Relaxed structures from a DFT study of the etch step (*O)2(*S)SiF + H2O(g) → (*O)(*S)SiF(OH) + *OH (H2O breaking the Si-O back bond; S in place of one of the site's O neighbours) on α-cristobalite SiO2(101) with 4.9 single silanols per nm²

They can include metastable forms and reference structures, such as a clean host or a free molecule. Learned potentials proposed many of the starting structures, and made any amorphous part.

A slab (FH17O63SSi32), relaxed in r2SCAN+rVV10 with the first 40 atoms held:
114
Lattice="12.8567 0 0 -2.0524 12.6918 0 0 0 22.5" pbc="T T F"
H 7.08 2.814 6
H 3.353 5.987 6
H -0.375 9.16 6
H 8.755 12.333 6
H 1.73 0.184 6.474
H 10.859 3.357 6.474
H 7.132 6.53 6.474
H 3.405 9.703 6.474
O 5.86 1.102 7.332
O 2.133 4.275 7.332
O 11.262 7.448 7.332
O 7.535 10.621 7.332
Si 6.589 2.542 7.355
Si 2.862 5.715 7.355
Si -0.866 8.888 7.355
Si 8.264 12.061 7.355
Si 2.254 0.295 7.843
O 9.267 0.518 7.774
Si 11.383 3.467 7.843
O 5.539 3.691 7.774
Si 7.656 6.64 7.843
O 1.812 6.864 7.774
Si 3.929 9.813 7.843
O 10.941 10.037 7.774
O 0 2.816 7.898
O 9.129 5.989 7.898
O 5.402 9.162 7.898
O 1.675 12.335 7.898
Si 5.232 0.017 8.345
O 2.383 1.84 8.29
Si 1.505 3.19 8.345
O 11.512 5.013 8.29
Si 10.634 6.363 8.345
O 7.785 8.186 8.29
Si 6.907 9.536 8.345
O 4.058 11.358 8.29
O 7.806 2.577 8.414
O 4.078 5.75 8.414
O 0.351 8.923 8.414
O 9.481 12.096 8.414
Si 1.649 8.062 8.849
Si 10.776 11.237 8.848
Si 9.102 1.715 8.86
O 10.407 2.668 8.865
Si 5.378 4.891 8.855
O 6.678 5.849 8.861
O 2.95 9.024 8.866
O -0.772 12.187 8.866
O 5.201 0.623 9.844
O 1.572 3.915 9.779
O 10.696 7.046 9.802
O 6.915 10.173 9.829
O 5.217 4.294 10.348
O 1.456 7.463 10.336
O 10.54 10.667 10.339
O 8.924 1.146 10.381
O 0.373 2.143 11.203
Si 0.985 3.638 11.246
O 9.185 5.443 11.183
Si 10.027 6.819 11.244
Si 4.567 0.434 11.314
O 5.504 8.519 11.299
Si 6.286 9.931 11.292
O 1.719 11.716 11.394
O -0.135 4.747 11.605
O 9.046 8.046 11.593
O 5.267 11.146 11.634
O 3.595 1.664 11.676
Si 9.599 1.458 11.828
Si 11.09 10.842 11.848
O 11.085 0.847 11.913
Si 5.753 4.51 11.866
Si 1.969 7.644 11.86
O -0.33 10.112 11.98
O 9.715 3.05 12.076
O 7.236 3.898 12.067
O 3.442 7.027 12.059
O 5.86 6.081 12.213
O 2.074 9.214 12.24
O -1.524 12.393 12.226
Si 12.624 1.123 12.304
O 2.164 3.773 12.335
Si 8.766 4.342 12.297
O 5.773 0.434 12.394
O 11.188 6.77 12.369
Si 4.975 7.423 12.38
O 7.457 9.974 12.401
Si 1.177 10.545 12.362
Si -0.362 5.889 12.734
Si 3.403 2.835 12.797
O 0.923 6.869 12.825
Si 8.783 9.129 12.768
Si 4.958 12.19 12.82
O 4.75 3.731 12.864
O 10.042 10.143 12.863
S 8.616 0.631 13.525
O -0.074 1.79 13.779
O 8.989 4.971 13.782
O 5.074 8.011 13.882
O 1.267 11.125 13.891
H 0.83 1.806 14.136
H 9.895 4.933 14.121
F 4.49 11.386 14.109
O 2.942 2.238 14.218
O -0.737 5.192 14.158
H 5.947 8.194 14.245
O 8.467 8.384 14.176
H 8.788 7.484 14.295
H -0.318 4.349 14.363
H 1.043 10.505 14.59
H 3.544 1.633 14.726
H 2.218 12.382 14.871
O 4.421 0.452 15.456
H 5.375 0.532 15.537

A slab (FH17O63SSi32), relaxed in r2SCAN+rVV10 with the first 40 atoms held:
114
Lattice="12.8567 0 0 -2.0524 12.6918 0 0 0 22.5" pbc="T T F"
H 7.08 2.814 6
H 3.353 5.987 6
H -0.375 9.16 6
H 8.755 12.333 6
H 1.73 0.184 6.474
H 10.859 3.357 6.474
H 7.132 6.53 6.474
H 3.405 9.703 6.474
O 5.86 1.102 7.332
O 2.133 4.275 7.332
O 11.262 7.448 7.332
O 7.535 10.621 7.332
Si 6.589 2.542 7.355
Si 2.862 5.715 7.355
Si -0.866 8.888 7.355
Si 8.264 12.061 7.355
Si 2.254 0.295 7.843
O 9.267 0.518 7.774
Si 11.383 3.467 7.843
O 5.539 3.691 7.774
Si 7.656 6.64 7.843
O 1.812 6.864 7.774
Si 3.929 9.813 7.843
O 10.941 10.037 7.774
O 0 2.816 7.898
O 9.129 5.989 7.898
O 5.402 9.162 7.898
O 1.675 12.335 7.898
Si 5.232 0.017 8.345
O 2.383 1.84 8.29
Si 1.505 3.19 8.345
O 11.512 5.013 8.29
Si 10.634 6.363 8.345
O 7.785 8.186 8.29
Si 6.907 9.536 8.345
O 4.058 11.358 8.29
O 7.806 2.577 8.414
O 4.078 5.75 8.414
O 0.351 8.923 8.414
O 9.481 12.096 8.414
Si 1.648 8.06 8.844
Si 9.102 1.715 8.861
O 10.407 2.668 8.865
Si 5.377 4.891 8.855
O 6.678 5.849 8.86
O 2.948 9.022 8.866
Si 10.781 11.238 8.853
O -0.773 12.193 8.863
O 5.193 0.627 9.844
O 1.561 3.924 9.773
O 10.688 7.046 9.803
O 6.916 10.173 9.829
O 1.443 7.43 10.315
O 8.918 1.15 10.383
O 5.214 4.302 10.351
O 10.592 10.676 10.357
O 0.323 2.181 11.199
Si 0.955 3.668 11.233
O 9.162 5.471 11.2
Si 10.012 6.843 11.246
Si 4.528 0.441 11.303
O 5.472 8.543 11.296
Si 6.266 9.95 11.286
O 1.645 11.74 11.355
O -0.154 4.79 11.584
O 9.042 8.083 11.581
O 5.259 11.18 11.606
O 3.575 1.688 11.665
Si 9.563 1.471 11.84
Si 1.959 7.639 11.832
Si 5.738 4.528 11.871
Si 11.087 10.884 11.885
O 11.05 0.863 11.952
O 3.427 7.018 12.049
O 9.69 3.066 12.073
O 7.218 3.918 12.086
O 2.089 9.223 12.134
O -0.335 10.177 12.126
O 5.849 6.103 12.209
O -1.547 12.443 12.242
Si 12.589 1.167 12.316
O 2.139 3.805 12.315
Si 8.75 4.362 12.308
O 5.709 0.404 12.409
O 11.171 6.8 12.375
Si 4.953 7.437 12.371
O 7.425 9.983 12.407
Si 1.21 10.553 12.365
Si -0.377 5.919 12.727
Si 3.375 2.865 12.78
O 0.908 6.902 12.818
Si 8.765 9.155 12.764
Si 4.919 12.189 12.818
O 4.721 3.758 12.863
O 10.005 10.191 12.864
S 8.546 0.67 13.53
O -0.09 1.854 13.781
O 8.983 4.981 13.796
O 5.031 8.029 13.875
O 1.506 11.001 13.918
H 0.826 1.898 14.105
H 9.892 4.946 14.127
O -0.738 5.202 14.145
F 4.474 11.309 14.066
O 2.877 2.278 14.195
H 5.9 8.235 14.238
O 8.456 8.401 14.167
H -0.344 4.34 14.317
H 8.8 7.511 14.294
H 2.266 10.525 14.277
H 3.433 1.661 14.739
H 1.852 12.398 15.003
O 4.203 0.471 15.528
H 3.886 0.319 16.421

A slab (FH17O63SSi32), relaxed in r2SCAN+rVV10 with the first 40 atoms held:
114
Lattice="12.8567 0 0 -2.0524 12.6918 0 0 0 22.5" pbc="T T F"
H 7.08 2.814 6
H 3.353 5.987 6
H -0.375 9.16 6
H 8.755 12.333 6
H 1.73 0.184 6.474
H 10.859 3.357 6.474
H 7.132 6.53 6.474
H 3.405 9.703 6.474
O 5.86 1.102 7.332
O 2.133 4.275 7.332
O 11.262 7.448 7.332
O 7.535 10.621 7.332
Si 6.589 2.542 7.355
Si 2.862 5.715 7.355
Si -0.866 8.888 7.355
Si 8.264 12.061 7.355
Si 2.254 0.295 7.843
O 9.267 0.518 7.774
Si 11.383 3.467 7.843
O 5.539 3.691 7.774
Si 7.656 6.64 7.843
O 1.812 6.864 7.774
Si 3.929 9.813 7.843
O 10.941 10.037 7.774
O 0 2.816 7.898
O 9.129 5.989 7.898
O 5.402 9.162 7.898
O 1.675 12.335 7.898
Si 5.232 0.017 8.345
O 2.383 1.84 8.29
Si 1.505 3.19 8.345
O 11.512 5.013 8.29
Si 10.634 6.363 8.345
O 7.785 8.186 8.29
Si 6.907 9.536 8.345
O 4.058 11.358 8.29
O 7.806 2.577 8.414
O 4.078 5.75 8.414
O 0.351 8.923 8.414
O 9.481 12.096 8.414
Si 1.648 8.063 8.849
Si 9.1 1.715 8.859
O 10.407 2.667 8.865
Si 5.378 4.892 8.855
O 6.678 5.85 8.861
O 2.952 9.018 8.866
Si 10.777 11.238 8.852
O -0.775 12.191 8.862
O 5.24 0.63 9.836
O 1.579 3.891 9.796
O 10.686 7.042 9.805
O 6.912 10.163 9.832
O 1.442 7.462 10.334
O 10.553 10.677 10.349
O 8.894 1.149 10.374
O 5.207 4.318 10.357
O 0.289 2.163 11.202
O 9.155 5.458 11.191
Si 10.007 6.829 11.245
Si 4.535 0.394 11.265
Si 0.962 3.63 11.255
O 5.486 8.522 11.315
Si 6.268 9.94 11.29
O 1.649 11.703 11.252
O 3.574 1.649 11.587
O -0.118 4.78 11.601
O 9.033 8.063 11.588
O 5.252 11.161 11.607
Si 9.54 1.462 11.831
O 11.019 0.832 11.922
Si 5.72 4.515 11.884
Si 1.934 7.684 11.859
Si 11.08 10.863 11.87
O -0.34 10.156 12.04
O 9.681 3.056 12.069
O 7.207 3.921 12.092
O 3.401 7.049 12.083
O 2.066 9.252 12.205
O -1.566 12.424 12.242
Si 12.552 1.135 12.304
Si 8.744 4.354 12.305
O 5.8 6.083 12.272
O 5.681 0.365 12.411
O 2.123 3.703 12.379
O 11.165 6.773 12.373
Si 4.932 7.439 12.389
O 7.429 9.981 12.408
Si 1.183 10.602 12.36
Si 3.394 2.767 12.747
Si -0.373 5.91 12.736
O 0.892 6.916 12.838
Si 8.763 9.143 12.767
Si 4.906 12.168 12.82
O 4.708 3.702 12.85
O 10.014 10.162 12.865
S 8.518 0.68 13.521
O -0.168 1.822 13.777
O 8.978 4.976 13.791
O 1.384 11.241 13.826
O 5.014 8.062 13.895
H 9.885 4.94 14.126
F 4.51 11.296 14.083
H 0.709 1.755 14.181
O 3 2.046 14.152
O -0.727 5.188 14.153
O 8.432 8.39 14.167
H -0.375 4.302 14.294
H 8.793 7.509 14.308
H 5.893 8.244 14.25
H 3.414 1.199 14.354
H 1.862 10.653 14.459
H 3.531 9.136 14.837
O 2.734 9.421 15.31
H 2.261 8.608 15.507

A slab (FH17O63SSi32), relaxed in r2SCAN+rVV10 with the first 40 atoms held:
114
Lattice="12.8567 0 0 -2.0524 12.6918 0 0 0 22.5" pbc="T T F"
H 7.08 2.814 6
H 3.353 5.987 6
H -0.375 9.16 6
H 8.755 12.333 6
H 1.73 0.184 6.474
H 10.859 3.357 6.474
H 7.132 6.53 6.474
H 3.405 9.703 6.474
O 5.86 1.102 7.332
O 2.133 4.275 7.332
O 11.262 7.448 7.332
O 7.535 10.621 7.332
Si 6.589 2.542 7.355
Si 2.862 5.715 7.355
Si -0.866 8.888 7.355
Si 8.264 12.061 7.355
Si 2.254 0.295 7.843
O 9.267 0.518 7.774
Si 11.383 3.467 7.843
O 5.539 3.691 7.774
Si 7.656 6.64 7.843
O 1.812 6.864 7.774
Si 3.929 9.813 7.843
O 10.941 10.037 7.774
O 0 2.816 7.898
O 9.129 5.989 7.898
O 5.402 9.162 7.898
O 1.675 12.335 7.898
Si 5.232 0.017 8.345
O 2.383 1.84 8.29
Si 1.505 3.19 8.345
O 11.512 5.013 8.29
Si 10.634 6.363 8.345
O 7.785 8.186 8.29
Si 6.907 9.536 8.345
O 4.058 11.358 8.29
O 7.806 2.577 8.414
O 4.078 5.75 8.414
O 0.351 8.923 8.414
O 9.481 12.096 8.414
Si 9.096 1.711 8.863
O 10.405 2.66 8.869
Si 5.379 4.895 8.853
O 6.681 5.849 8.86
Si 1.649 8.064 8.852
O 2.951 9.022 8.861
Si 10.779 11.237 8.851
O -0.773 12.192 8.863
O 5.229 0.636 9.835
O 1.566 3.883 9.8
O 10.67 7.033 9.81
O 6.963 10.184 9.815
O 1.457 7.482 10.345
O 10.575 10.67 10.347
O 8.85 1.12 10.376
O 5.217 4.325 10.356
H 5.243 11.869 11.049
O 0.195 2.198 11.198
Si 0.911 3.645 11.248
O 9.14 5.472 11.232
O 5.536 8.456 11.217
Si 6.253 9.905 11.236
Si 4.555 0.481 11.292
Si 9.994 6.844 11.257
O 1.777 11.74 11.402
O 5.1 11.022 11.485
O 3.517 1.687 11.581
O -0.148 4.819 11.574
O 9.024 8.085 11.589
Si 9.49 1.442 11.844
O 10.968 0.811 11.931
Si 5.718 4.528 11.886
Si 1.953 7.697 11.874
Si 11.085 10.89 11.869
O 9.631 3.035 12.038
O 7.191 3.91 12.121
O 3.426 7.072 12.085
O -0.319 10.226 12.068
O 2.073 9.262 12.24
O -1.59 12.458 12.215
O 5.784 0.667 12.33
Si 12.5 1.149 12.299
Si 8.73 4.348 12.326
O 5.817 6.084 12.293
O 2.053 3.696 12.392
O 11.16 6.81 12.379
Si 4.967 7.454 12.363
O 7.388 9.99 12.382
Si 1.207 10.614 12.434
Si -0.379 5.938 12.728
Si 8.739 9.182 12.748
Si 3.359 2.811 12.751
O 4.677 3.738 12.833
O 0.904 6.915 12.83
O 9.999 10.193 12.847
S 8.642 0.515 13.572
Si 6.553 0.31 13.687
O -0.22 1.816 13.779
O 8.989 4.916 13.824
O 5.111 8.186 13.808
H 4.507 10.764 13.875
O 1.28 11.154 13.954
H 9.905 4.901 14.135
O -0.748 5.206 14.136
H 0.612 1.653 14.239
O 3.039 2.14 14.192
H 5.998 8.232 14.186
O 8.393 8.46 14.163
H -0.321 4.364 14.326
H 2.169 11.213 14.337
O 4.115 11.54 14.294
H 8.896 7.683 14.422
H 3.78 1.817 14.713
F 5.952 1.288 14.789

A slab (FH17O63SSi32), relaxed in r2SCAN+rVV10 with the first 40 atoms held:
114
Lattice="12.8567 0 0 -2.0524 12.6918 0 0 0 22.5" pbc="T T F"
H 7.08 2.814 6
H 3.353 5.987 6
H -0.375 9.16 6
H 8.755 12.333 6
H 1.73 0.184 6.474
H 10.859 3.357 6.474
H 7.132 6.53 6.474
H 3.405 9.703 6.474
O 5.86 1.102 7.332
O 2.133 4.275 7.332
O 11.262 7.448 7.332
O 7.535 10.621 7.332
Si 6.589 2.542 7.355
Si 2.862 5.715 7.355
Si -0.866 8.888 7.355
Si 8.264 12.061 7.355
Si 2.254 0.295 7.843
O 9.267 0.518 7.774
Si 11.383 3.467 7.843
O 5.539 3.691 7.774
Si 7.656 6.64 7.843
O 1.812 6.864 7.774
Si 3.929 9.813 7.843
O 10.941 10.037 7.774
O 0 2.816 7.898
O 9.129 5.989 7.898
O 5.402 9.162 7.898
O 1.675 12.335 7.898
Si 5.232 0.017 8.345
O 2.383 1.84 8.29
Si 1.505 3.19 8.345
O 11.512 5.013 8.29
Si 10.634 6.363 8.345
O 7.785 8.186 8.29
Si 6.907 9.536 8.345
O 4.058 11.358 8.29
O 7.806 2.577 8.414
O 4.078 5.75 8.414
O 0.351 8.923 8.414
O 9.481 12.096 8.414
Si 1.645 8.064 8.848
Si 9.096 1.711 8.865
O 10.405 2.661 8.869
Si 5.378 4.895 8.853
O 6.681 5.848 8.862
O 2.952 9.017 8.864
Si 10.781 11.238 8.85
O -0.773 12.194 8.861
O 5.238 0.639 9.834
O 1.582 3.889 9.794
O 10.669 7.032 9.81
O 6.97 10.155 9.831
O 1.41 7.476 10.331
O 10.593 10.674 10.347
O 8.857 1.126 10.381
O 5.201 4.338 10.361
H 5.293 11.838 11.069
O 0.214 2.184 11.162
Si 0.926 3.631 11.237
O 9.15 5.466 11.235
Si 4.583 0.449 11.295
Si 10.01 6.838 11.265
O 5.551 8.44 11.268
Si 6.301 9.876 11.273
O 1.838 11.691 11.387
O 5.156 11.003 11.529
O 3.522 1.629 11.605
O -0.14 4.791 11.571
O 9.043 8.076 11.61
Si 9.504 1.445 11.847
Si 1.936 7.654 11.85
O 10.985 0.818 11.923
Si 5.706 4.507 11.892
Si -1.74 10.901 11.864
O 3.406 6.992 11.982
O 9.634 3.038 12.056
O 7.187 3.901 12.091
O -0.288 10.23 12.057
O 2.087 9.21 12.245
O -1.557 12.47 12.208
O 5.814 0.642 12.328
Si 12.52 1.152 12.28
Si 8.72 4.348 12.323
Si 4.919 7.42 12.346
O 2.069 3.668 12.381
O 5.78 6.053 12.359
O 11.184 6.785 12.372
O 7.433 9.939 12.417
Si 1.244 10.582 12.425
Si -0.373 5.899 12.734
Si 3.359 2.77 12.755
O 4.685 3.686 12.835
O 0.917 6.872 12.836
Si 8.811 9.169 12.792
O 10.033 10.226 12.845
S 8.669 0.514 13.58
Si 6.584 0.289 13.687
O -0.197 1.847 13.749
O 8.909 4.923 13.827
O 5.018 8.218 13.764
H 4.581 10.753 13.865
O 1.34 11.131 13.941
O -0.731 5.153 14.134
H 0.641 1.698 14.206
O 3.013 2.124 14.203
H -0.409 4.252 14.249
H 9.814 5.017 14.154
O 8.738 8.475 14.247
H 8.309 7.619 14.326
H 2.237 11.186 14.307
O 4.162 11.512 14.29
H 4.711 7.791 14.566
H 3.733 1.735 14.71
F 5.964 1.257 14.788

A slab (FH17O63SSi32), relaxed in r2SCAN+rVV10 with the first 40 atoms held:
114
Lattice="12.8567 0 0 -2.0524 12.6918 0 0 0 22.5" pbc="T T F"
H 7.08 2.814 6
H 3.353 5.987 6
H -0.375 9.16 6
H 8.755 12.333 6
H 1.73 0.184 6.474
H 10.859 3.357 6.474
H 7.132 6.53 6.474
H 3.405 9.703 6.474
O 5.86 1.102 7.332
O 2.133 4.275 7.332
O 11.262 7.448 7.332
O 7.535 10.621 7.332
Si 6.589 2.542 7.355
Si 2.862 5.715 7.355
Si -0.866 8.888 7.355
Si 8.264 12.061 7.355
Si 2.254 0.295 7.843
O 9.267 0.518 7.774
Si 11.383 3.467 7.843
O 5.539 3.691 7.774
Si 7.656 6.64 7.843
O 1.812 6.864 7.774
Si 3.929 9.813 7.843
O 10.941 10.037 7.774
O 0 2.816 7.898
O 9.129 5.989 7.898
O 5.402 9.162 7.898
O 1.675 12.335 7.898
Si 5.232 0.017 8.345
O 2.383 1.84 8.29
Si 1.505 3.19 8.345
O 11.512 5.013 8.29
Si 10.634 6.363 8.345
O 7.785 8.186 8.29
Si 6.907 9.536 8.345
O 4.058 11.358 8.29
O 7.806 2.577 8.414
O 4.078 5.75 8.414
O 0.351 8.923 8.414
O 9.481 12.096 8.414
Si 1.65 8.064 8.847
Si 10.78 11.239 8.848
Si 9.097 1.711 8.866
O 10.407 2.663 8.865
Si 5.38 4.893 8.852
O 6.682 5.847 8.861
O 2.95 9.021 8.866
O -0.77 12.191 8.867
O 5.203 0.652 9.825
O 1.574 3.878 9.801
O 10.689 7.028 9.811
O 6.912 10.187 9.82
O 1.443 7.474 10.336
O 10.586 10.673 10.348
O 8.877 1.15 10.384
O 5.218 4.312 10.352
O 0.217 2.166 11.187
Si 0.918 3.62 11.243
O 9.167 5.447 11.221
O 5.674 8.345 11.224
Si 4.598 0.518 11.301
Si 10.02 6.82 11.257
Si 6.268 9.86 11.263
O 1.896 11.743 11.516
O 3.472 1.652 11.571
O -0.152 4.782 11.571
O 9.051 8.056 11.592
O 5.082 10.911 11.563
Si 9.505 1.439 11.851
Si 5.733 4.474 11.881
Si 1.979 7.648 11.852
Si -1.756 10.881 11.866
O 10.982 0.795 11.95
O 3.46 7.037 12.007
O 9.673 3.031 12.077
O 7.214 3.863 12.092
O -0.283 10.233 12.05
O -1.575 12.442 12.245
O 5.8 0.845 12.328
Si 12.513 1.137 12.303
Si 8.743 4.332 12.317
O 5.828 6.011 12.339
O 2.08 9.212 12.253
O 2.054 3.679 12.395
O 11.19 6.788 12.377
Si 5 7.395 12.351
O 7.444 9.981 12.375
Si 1.249 10.579 12.418
H 4.711 10.857 12.46
Si 3.354 2.781 12.739
Si -0.359 5.901 12.726
O 4.689 3.676 12.82
O 0.94 6.865 12.822
Si 8.774 9.152 12.753
O 10.05 10.154 12.855
S 8.661 0.544 13.597
Si 6.575 0.441 13.67
O -0.192 1.826 13.775
O 8.962 4.942 13.81
O 5.042 8.114 13.803
O 1.409 11.12 13.964
H 9.867 4.903 14.149
O -0.715 5.173 14.139
O 4.178 11.605 14.111
H 0.668 1.718 14.201
O 3.044 2.105 14.187
H 5.904 8.325 14.178
O 8.465 8.421 14.172
H -0.349 4.293 14.282
H 8.781 7.521 14.296
H 3.241 11.394 14.28
H 3.805 1.884 14.733
H 0.963 10.618 14.651
F 6 1.409 14.803

A slab (FH17O63SSi32), relaxed in r2SCAN+rVV10 with the first 40 atoms held:
114
Lattice="12.8567 0 0 -2.0524 12.6918 0 0 0 22.5" pbc="T T F"
H 7.08 2.814 6
H 3.353 5.987 6
H -0.375 9.16 6
H 8.755 12.333 6
H 1.73 0.184 6.474
H 10.859 3.357 6.474
H 7.132 6.53 6.474
H 3.405 9.703 6.474
O 5.86 1.102 7.332
O 2.133 4.275 7.332
O 11.262 7.448 7.332
O 7.535 10.621 7.332
Si 6.589 2.542 7.355
Si 2.862 5.715 7.355
Si -0.866 8.888 7.355
Si 8.264 12.061 7.355
Si 2.254 0.294 7.843
O 9.266 0.518 7.774
Si 11.383 3.467 7.843
O 5.539 3.691 7.774
Si 7.656 6.64 7.843
O 1.812 6.864 7.774
Si 3.929 9.813 7.843
O 10.942 10.037 7.774
O 0 2.816 7.898
O 9.129 5.989 7.898
O 5.402 9.162 7.898
O 1.675 12.335 7.898
Si 5.232 0.017 8.345
O 2.383 1.84 8.29
Si 1.505 3.19 8.345
O 11.512 5.013 8.29
Si 10.634 6.363 8.345
O 7.785 8.186 8.29
Si 6.907 9.536 8.345
O 4.058 11.358 8.29
O 7.806 2.577 8.414
O 4.078 5.75 8.414
O 0.351 8.923 8.414
O 9.48 12.096 8.414
Si 10.779 11.239 8.849
Si 9.096 1.71 8.865
O 10.405 2.663 8.865
Si 5.38 4.893 8.853
O 6.681 5.848 8.861
Si 1.648 8.063 8.852
O 2.952 9.029 8.875
O -0.771 12.191 8.865
O 5.218 0.651 9.826
O 1.575 3.875 9.803
O 10.671 7.024 9.815
O 6.911 10.179 9.822
O 1.46 7.476 10.343
O 10.583 10.666 10.343
O 8.866 1.129 10.37
O 5.217 4.313 10.353
O 0.213 2.175 11.196
O 5.664 8.303 11.173
Si 4.601 0.47 11.299
Si 0.933 3.619 11.254
O 9.185 5.433 11.252
Si 10.021 6.816 11.273
Si 6.267 9.809 11.254
H 4.197 10.618 11.258
O 1.933 11.669 11.418
O 3.485 1.597 11.609
O -0.121 4.792 11.595
O 9.045 8.049 11.62
O 5.052 10.82 11.657
Si 9.514 1.401 11.834
O 10.994 0.762 11.897
Si 5.743 4.449 11.881
Si 1.99 7.66 11.864
Si -1.735 10.877 11.855
O 3.469 7.038 12.028
O -0.267 10.224 12.013
O 9.675 2.992 12.066
O 7.226 3.842 12.072
O 2.124 9.227 12.239
O -1.554 12.44 12.219
O 5.819 0.715 12.328
Si 12.513 1.12 12.29
Si 8.755 4.296 12.326
Si 5.016 7.373 12.344
O 2.082 3.656 12.393
O 5.831 5.986 12.356
O 11.202 6.796 12.381
O 7.422 9.976 12.366
Si 1.252 10.581 12.43
Si -0.345 5.918 12.741
Si 3.368 2.747 12.761
O 4.713 3.632 12.815
O 0.95 6.886 12.832
Si 8.772 9.174 12.755
O 10.051 10.165 12.84
S 8.685 0.451 13.556
Si 6.596 0.318 13.669
O -0.229 1.787 13.771
O 8.96 4.859 13.834
O 5.125 8.151 13.766
H 4.505 10.792 13.81
O 1.284 11.112 13.952
O 3.055 2.106 14.217
H 9.864 4.843 14.174
O -0.71 5.208 14.159
H 6.001 8.207 14.17
O 8.414 8.495 14.188
H 0.576 1.59 14.263
H 2.17 11.217 14.334
O 4.111 11.551 14.26
H -0.272 4.376 14.367
H 8.96 7.774 14.511
H 3.806 1.815 14.743
F 6.028 1.3 14.787
